Relaxed structures from a DFT study of Cd on Hf's site at the I2 stacking fault on (0001) in Hf (P63/mmc)

They can include metastable forms and reference structures, such as a clean host or a free molecule. Learned potentials proposed many of the starting structures, and made any amorphous part.

A guest at one site (CdHf119), relaxed in r2SCAN:
120
Lattice="9.5955 -5.54 0 0 11.08 0 -1.5993 -0.9233 25.3368" pbc="T T T"
Hf 6.397 -3.692 2.47
Hf 1.596 -0.921 2.47
Hf 4.799 -0.922 2.477
Hf 7.996 -0.923 2.477
Hf 0.001 1.842 2.47
Hf 3.2 1.848 2.469
Hf 6.399 1.846 2.476
Hf 1.601 4.617 2.477
Hf 4.798 4.619 2.476
Hf 8 4.619 2.471
Hf 0.001 7.386 2.47
Hf 3.198 7.386 2.477
Hf 4.792 -2.768 4.991
Hf 7.996 -2.77 4.995
Hf -0.001 -0.001 5.045
Hf 3.198 -0.001 4.996
Hf 6.397 -0.001 5.003
Hf 1.598 2.77 4.996
Hf 4.802 2.773 4.991
Hf 7.995 2.771 4.995
Hf -0.001 5.534 4.991
Hf 3.198 5.54 5.003
Hf 6.397 5.539 4.995
Hf 1.6 8.31 4.995
Hf 6.373 -3.679 7.503
Hf 1.587 -0.916 7.508
Hf 4.788 -0.919 7.535
Hf 7.998 -0.934 7.535
Hf 0 1.832 7.508
Hf 3.225 1.862 7.502
Hf 6.406 1.854 7.535
Hf 1.598 4.606 7.535
Hf 4.809 4.621 7.535
Hf 8.009 4.624 7.509
Hf 0.001 7.358 7.503
Hf 3.19 7.394 7.535
Hf 4.797 -2.771 10.078
Hf 7.98 -2.755 10.066
Cd 0 0 10.111
Hf 3.217 0.005 10.067
Hf 6.396 0 10.073
Hf 1.613 2.783 10.067
Hf 4.797 2.769 10.079
Hf 7.991 2.75 10.065
Hf -0.001 5.54 10.078
Hf 3.198 5.54 10.073
Hf 6.377 5.546 10.065
Hf 1.604 8.288 10.066
Hf 6.417 -1.857 12.63
Hf 4.778 0.912 12.63
Hf 7.997 0.947 12.63
Hf 3.179 3.682 12.63
Hf 1.6 6.486 12.63
Hf 4.819 6.452 12.63
Hf 7.98 -4.607 12.668
Hf 3.23 -1.863 12.662
Hf 1.618 0.934 12.666
Hf 0.001 3.729 12.662
Hf 6.367 3.676 12.663
Hf 0.001 9.214 12.668
Hf 6.402 -3.697 15.172
Hf 1.597 -0.922 15.162
Hf 4.802 -0.924 15.187
Hf 7.993 -0.92 15.187
Hf 0 1.844 15.162
Hf 3.191 1.842 15.172
Hf 6.394 1.842 15.187
Hf 1.601 4.621 15.187
Hf 4.792 4.617 15.187
Hf 7.997 4.617 15.162
Hf -0.001 7.393 15.172
Hf 3.2 7.382 15.187
Hf 7.999 -4.617 17.722
Hf 3.197 -1.844 17.72
Hf 6.397 -1.846 17.716
Hf 1.599 0.923 17.72
Hf 4.8 0.925 17.717
Hf 7.997 0.923 17.716
Hf 0.001 3.691 17.72
Hf 3.201 3.694 17.717
Hf 6.401 3.695 17.721
Hf 1.599 6.463 17.716
Hf 4.798 6.464 17.716
Hf 0.001 9.236 17.722
Hf 6.396 -3.694 20.234
Hf 1.599 -0.923 20.235
Hf 4.797 -0.924 20.236
Hf 7.995 -0.925 20.234
Hf 0 1.846 20.235
Hf 3.197 1.846 20.233
Hf 6.396 1.846 20.235
Hf 1.598 4.616 20.236
Hf 4.797 4.616 20.235
Hf 7.995 4.616 20.235
Hf -0.001 7.386 20.234
Hf 3.196 7.387 20.234
Hf 7.996 -4.616 22.764
Hf 3.2 -1.846 22.765
Hf 6.397 -1.846 22.764
Hf 1.601 0.924 22.763
Hf 4.799 0.923 22.764
Hf 7.997 0.923 22.762
Hf 0.001 3.694 22.765
Hf 3.199 3.694 22.764
Hf 6.397 3.693 22.765
Hf 1.6 6.463 22.764
Hf 4.798 6.464 22.762
Hf 0.001 9.233 22.764
Hf 6.395 -3.694 25.285
Hf 1.599 -0.923 25.286
Hf 4.798 -0.924 25.287
Hf 7.995 -0.925 25.283
Hf 0 1.846 25.286
Hf 3.199 1.847 25.283
Hf 6.397 1.846 25.285
Hf 1.599 4.617 25.287
Hf 4.797 4.616 25.285
Hf 7.996 4.616 25.287
Hf -0.001 7.385 25.285
Hf 3.197 7.386 25.283

A guest at one site (CdHf119), relaxed in r2SCAN:
120
Lattice="9.5955 -5.54 0 0 11.08 0 -1.5993 -0.9233 25.3368" pbc="T T T"
Hf 6.399 -3.692 2.478
Hf 1.605 -0.92 2.474
Hf 4.794 -0.919 2.474
Hf 8.003 -0.926 2.476
Hf 0.006 1.849 2.474
Hf 3.199 1.847 2.534
Hf 6.394 1.85 2.474
Hf 1.601 4.612 2.474
Hf 4.799 4.613 2.474
Hf 7.992 4.614 2.475
Hf 0.002 7.388 2.478
Hf 3.2 7.394 2.476
Hf 4.804 -2.756 4.99
Hf 8.005 -2.783 4.991
Hf -0.025 -0.015 4.974
Hf 3.197 0.001 4.996
Hf 6.42 -0.014 4.974
Hf 1.6 2.768 4.996
Hf 4.795 2.769 4.996
Hf 7.986 2.756 4.99
Hf 0.015 5.538 4.99
Hf 6.38 5.538 4.99
Hf 3.198 5.567 4.974
Hf 1.592 8.324 4.991
Hf 6.398 -3.693 7.533
Hf 1.562 -0.906 7.524
Hf 4.837 -0.906 7.524
Hf 8.034 -0.944 7.534
Hf -0.003 1.805 7.524
Hf 6.402 1.805 7.524
Hf 1.634 4.642 7.524
Hf 4.764 4.642 7.524
Hf 7.96 4.596 7.533
Hf 0.001 7.387 7.533
Hf 3.199 7.429 7.534
Cd 3.199 1.847 7.56
Hf 4.806 -2.751 10.081
Hf 8.008 -2.788 10.08
Hf -0.038 -0.022 10.086
Hf 3.198 -0.022 10.075
Hf 6.433 -0.022 10.087
Hf 1.58 2.78 10.075
Hf 4.816 2.781 10.076
Hf 7.982 2.752 10.08
Hf 0.021 5.537 10.081
Hf 6.374 5.537 10.08
Hf 3.198 5.582 10.087
Hf 1.589 8.329 10.08
Hf 7.994 -4.614 12.647
Hf 3.199 -1.833 12.62
Hf 6.396 -1.849 12.648
Hf 1.602 0.925 12.614
Hf 4.794 0.925 12.614
Hf 7.999 0.926 12.648
Hf 0.012 3.687 12.62
Hf 3.198 3.689 12.614
Hf 6.386 3.687 12.62
Hf 1.597 6.464 12.648
Hf 4.801 6.464 12.648
Hf 0.001 9.23 12.647
Hf 6.396 -3.694 15.193
Hf 1.599 -0.923 15.18
Hf 4.796 -0.923 15.18
Hf 7.999 -0.926 15.187
Hf 0.001 1.846 15.18
Hf 3.198 1.846 15.167
Hf 6.394 1.846 15.18
Hf 1.599 4.615 15.18
Hf 4.796 4.614 15.18
Hf 7.991 4.614 15.186
Hf -0.001 7.386 15.193
Hf 3.198 7.391 15.187
Hf 7.999 -4.617 17.718
Hf 3.199 -1.846 17.715
Hf 6.398 -1.845 17.718
Hf 1.601 0.925 17.712
Hf 4.798 0.925 17.713
Hf 7.995 0.923 17.718
Hf 0.001 3.694 17.715
Hf 3.2 3.693 17.713
Hf 6.398 3.694 17.715
Hf 1.601 6.463 17.718
Hf 4.797 6.462 17.718
Hf 0.001 9.236 17.718
Hf 6.396 -3.695 20.238
Hf 1.599 -0.923 20.234
Hf 4.796 -0.922 20.234
Hf 7.997 -0.924 20.238
Hf 0 1.846 20.234
Hf 3.198 1.847 20.233
Hf 6.395 1.845 20.235
Hf 1.599 4.615 20.234
Hf 4.795 4.616 20.235
Hf 7.996 4.616 20.237
Hf -0.001 7.387 20.238
Hf 3.198 7.387 20.238
Hf 7.999 -4.616 22.766
Hf 3.198 -1.845 22.766
Hf 6.398 -1.846 22.763
Hf 1.601 0.924 22.766
Hf 4.798 0.925 22.766
Hf 7.997 0.924 22.767
Hf 0.001 3.693 22.766
Hf 3.2 3.692 22.766
Hf 6.399 3.694 22.763
Hf 1.6 6.464 22.763
Hf 4.799 6.463 22.767
Hf 0.002 9.235 22.766
Hf 6.397 -3.693 25.283
Hf 1.599 -0.917 25.284
Hf 4.799 -0.925 25.281
Hf 7.995 -0.925 25.283
Hf 0.005 1.843 25.284
Hf 3.193 1.843 25.285
Hf 6.396 1.847 25.283
Hf 1.599 4.618 25.281
Hf 4.798 4.615 25.283
Hf 7.994 4.615 25.281
Hf 0 7.387 25.283
Hf 3.197 7.386 25.283

A guest at one site (CdHf119), relaxed in r2SCAN:
120
Lattice="9.5955 -5.54 0 0 11.08 0 -1.5993 -0.9233 25.3368" pbc="T T T"
Hf 6.398 -3.693 2.475
Hf 1.574 -0.898 2.475
Hf 4.824 -0.898 2.475
Hf 8.02 -0.936 2.474
Hf 0.01 1.812 2.475
Cd 3.198 1.847 2.473
Hf 6.388 1.812 2.475
Hf 1.634 4.627 2.475
Hf 4.763 4.627 2.475
Hf 7.973 4.603 2.474
Hf 0.001 7.387 2.475
Hf 3.199 7.414 2.474
Hf 4.802 -2.753 4.996
Hf 8.008 -2.784 4.996
Hf -0.021 -0.012 5.013
Hf 3.198 -0.003 5
Hf 6.415 -0.012 5.013
Hf 1.596 2.771 5
Hf 4.799 2.771 4.999
Hf 7.982 2.756 4.996
Hf 0.016 5.535 4.996
Hf 6.378 5.535 4.996
Hf 3.197 5.562 5.013
Hf 1.593 8.327 4.996
Hf 6.398 -3.693 7.525
Hf 1.603 -0.92 7.53
Hf 4.796 -0.92 7.531
Hf 8.001 -0.925 7.53
Hf 0.005 1.848 7.53
Hf 3.199 1.847 7.469
Hf 6.395 1.848 7.53
Hf 1.601 4.613 7.531
Hf 4.798 4.614 7.53
Hf 7.993 4.615 7.529
Hf 0.001 7.387 7.525
Hf 3.2 7.391 7.53
Hf 4.799 -2.774 10.073
Hf 7.992 -2.769 10.073
Hf -0.004 -0.002 10.078
Hf 3.198 0.002 10.074
Hf 6.401 -0.003 10.078
Hf 1.601 2.769 10.074
Hf 4.796 2.769 10.074
Hf 8 2.77 10.074
Hf -0.002 5.543 10.073
Hf 3.198 5.545 10.078
Hf 6.399 5.543 10.074
Hf 1.598 8.306 10.073
Hf 7.997 -4.616 12.639
Hf 3.199 -1.844 12.637
Hf 6.397 -1.846 12.639
Hf 1.6 0.924 12.638
Hf 4.798 0.924 12.638
Hf 7.996 0.924 12.639
Hf 0.002 3.692 12.637
Hf 3.199 3.693 12.638
Hf 6.397 3.693 12.637
Hf 1.599 6.463 12.639
Hf 4.798 6.463 12.639
Hf 0.001 9.234 12.639
Hf 6.396 -3.695 15.184
Hf 1.599 -0.925 15.182
Hf 4.796 -0.924 15.181
Hf 7.996 -0.923 15.183
Hf -0.002 1.847 15.182
Hf 3.199 1.847 15.182
Hf 6.396 1.846 15.183
Hf 1.598 4.615 15.181
Hf 4.796 4.616 15.183
Hf 7.996 4.617 15.183
Hf -0.002 7.387 15.184
Hf 3.198 7.387 15.183
Hf 7.997 -4.616 17.72
Hf 3.199 -1.846 17.719
Hf 6.398 -1.846 17.716
Hf 1.6 0.924 17.72
Hf 4.799 0.925 17.719
Hf 7.998 0.924 17.72
Hf 0 3.693 17.719
Hf 3.2 3.694 17.719
Hf 6.399 3.694 17.716
Hf 1.601 6.464 17.716
Hf 4.799 6.464 17.72
Hf 0.001 9.234 17.72
Hf 6.396 -3.692 20.236
Hf 1.598 -0.918 20.235
Hf 4.8 -0.926 20.232
Hf 7.993 -0.924 20.236
Hf 0.004 1.843 20.235
Hf 3.193 1.843 20.235
Hf 6.397 1.848 20.236
Hf 1.598 4.62 20.232
Hf 4.799 4.616 20.236
Hf 7.992 4.614 20.233
Hf 0.001 7.385 20.236
Hf 3.196 7.384 20.236
Hf 8.001 -4.615 22.761
Hf 3.196 -1.843 22.76
Hf 6.403 -1.849 22.767
Hf 1.599 0.923 22.821
Hf 4.795 0.926 22.761
Hf 7.997 0.924 22.768
Hf 0.001 3.689 22.76
Hf 3.199 3.69 22.761
Hf 6.393 3.691 22.767
Hf 1.6 6.47 22.767
Hf 4.799 6.464 22.768
Hf 0.004 9.236 22.761
Hf 3.205 -3.674 25.282
Hf 6.41 -3.71 25.283
Hf 1.598 -0.927 25.278
Hf 4.814 -0.934 25.265
Hf -0.004 1.847 25.278
Hf 3.2 1.848 25.277
Hf 6.382 1.829 25.283
Hf -1.579 4.612 25.282
Hf 1.598 4.636 25.265
Hf 4.775 4.612 25.283
Hf 7.977 4.606 25.265
Hf -0.008 7.406 25.283

A guest at one site (CdHf119), relaxed in r2SCAN:
120
Lattice="9.5955 -5.54 0 0 11.08 0 -1.5993 -0.9233 25.3368" pbc="T T T"
Hf 6.381 -3.682 2.493
Hf 1.604 -0.924 2.481
Hf 4.785 -0.908 2.476
Hf 7.991 -0.942 2.476
Hf 0.001 1.851 2.481
Hf 3.218 1.858 2.493
Hf 6.418 1.852 2.476
Hf 1.606 4.598 2.476
Hf 4.813 4.633 2.476
Hf 7.994 4.615 2.482
Hf 0.001 7.367 2.493
Hf 3.18 7.392 2.476
Hf 0 0 4.936
Hf 4.791 -2.767 4.992
Hf 7.998 -2.773 4.997
Hf 3.195 -0.001 4.996
Hf 6.396 -0.001 4.99
Hf 1.596 2.767 4.996
Hf 4.802 2.772 4.992
Hf 7.996 2.772 4.996
Hf -0.001 5.533 4.992
Hf 3.197 5.539 4.99
Hf 6.398 5.538 4.996
Hf 1.598 8.313 4.997
Hf 6.395 -3.691 7.532
Hf 1.596 -0.92 7.53
Hf 4.8 -0.925 7.53
Hf 7.999 -0.92 7.53
Hf 0.001 1.843 7.53
Hf 3.203 1.849 7.532
Hf 6.395 1.847 7.53
Hf 1.599 4.62 7.53
Hf 4.797 4.615 7.53
Hf 8.001 4.619 7.53
Hf 0.001 7.383 7.532
Hf 3.203 7.387 7.53
Hf 4.798 -2.771 10.075
Hf 7.996 -2.771 10.071
Hf -0.001 -0.001 10.068
Hf 3.197 0 10.07
Hf 6.396 -0.001 10.072
Hf 1.598 2.769 10.07
Hf 4.794 2.768 10.074
Hf 7.995 2.77 10.07
Hf -0.001 5.541 10.075
Hf 3.198 5.54 10.072
Hf 6.396 5.539 10.07
Hf 1.598 8.311 10.071
Hf 7.996 -4.617 12.638
Hf 3.2 -1.847 12.639
Hf 6.397 -1.846 12.639
Hf 1.599 0.923 12.637
Hf 4.798 0.923 12.639
Hf 7.996 0.923 12.638
Hf 0.001 3.695 12.639
Hf 3.198 3.694 12.639
Hf 6.397 3.693 12.639
Hf 1.6 6.463 12.639
Hf 4.798 6.463 12.638
Hf 0 9.233 12.638
Hf 6.397 -3.695 15.184
Hf 1.597 -0.924 15.184
Hf 4.797 -0.924 15.185
Hf 7.995 -0.923 15.181
Hf -0.002 1.845 15.184
Hf 3.197 1.846 15.182
Hf 6.395 1.846 15.185
Hf 1.598 4.616 15.185
Hf 4.796 4.615 15.185
Hf 7.995 4.616 15.185
Hf -0.002 7.387 15.184
Hf 3.198 7.386 15.181
Hf 7.997 -4.623 17.718
Hf 3.2 -1.848 17.718
Hf 6.399 -1.845 17.717
Hf 1.603 0.925 17.714
Hf 4.796 0.924 17.718
Hf 7.997 0.92 17.714
Hf -0.001 3.695 17.718
Hf 3.199 3.692 17.718
Hf 6.403 3.697 17.718
Hf 1.602 6.465 17.717
Hf 4.795 6.465 17.714
Hf -0.005 9.237 17.718
Hf 6.399 -3.697 20.232
Hf 1.595 -0.925 20.233
Hf 4.797 -0.924 20.24
Hf 7.995 -0.929 20.238
Hf -0.004 1.843 20.233
Hf 3.202 1.849 20.239
Hf 6.397 1.85 20.233
Hf 1.598 4.616 20.24
Hf 4.801 4.615 20.233
Hf -0.002 7.39 20.232
Hf 3.193 7.389 20.238
Hf 7.996 4.617 20.295
Hf 1.618 0.934 22.746
Hf 7.998 0.904 22.745
Hf 4.781 6.474 22.745
Hf 7.997 -4.614 22.759
Hf 6.391 -1.866 22.763
Hf 3.186 -1.831 22.763
Hf 4.82 0.929 22.763
Hf 0.007 3.674 22.763
Hf 3.214 3.71 22.763
Hf 6.396 3.693 22.759
Hf 1.58 6.468 22.763
Hf 0.003 9.232 22.759
Hf 6.373 -3.72 25.283
Hf 1.587 -0.89 25.284
Hf 4.797 -0.924 25.284
Hf 7.996 -0.949 25.283
Hf 0.023 1.82 25.284
Hf 6.432 1.839 25.284
Hf 3.221 1.86 25.283
Hf 1.599 4.616 25.284
Cd 7.997 4.617 25.29
Hf 4.809 4.651 25.284
Hf -0.035 7.379 25.283
Hf 3.176 7.399 25.283
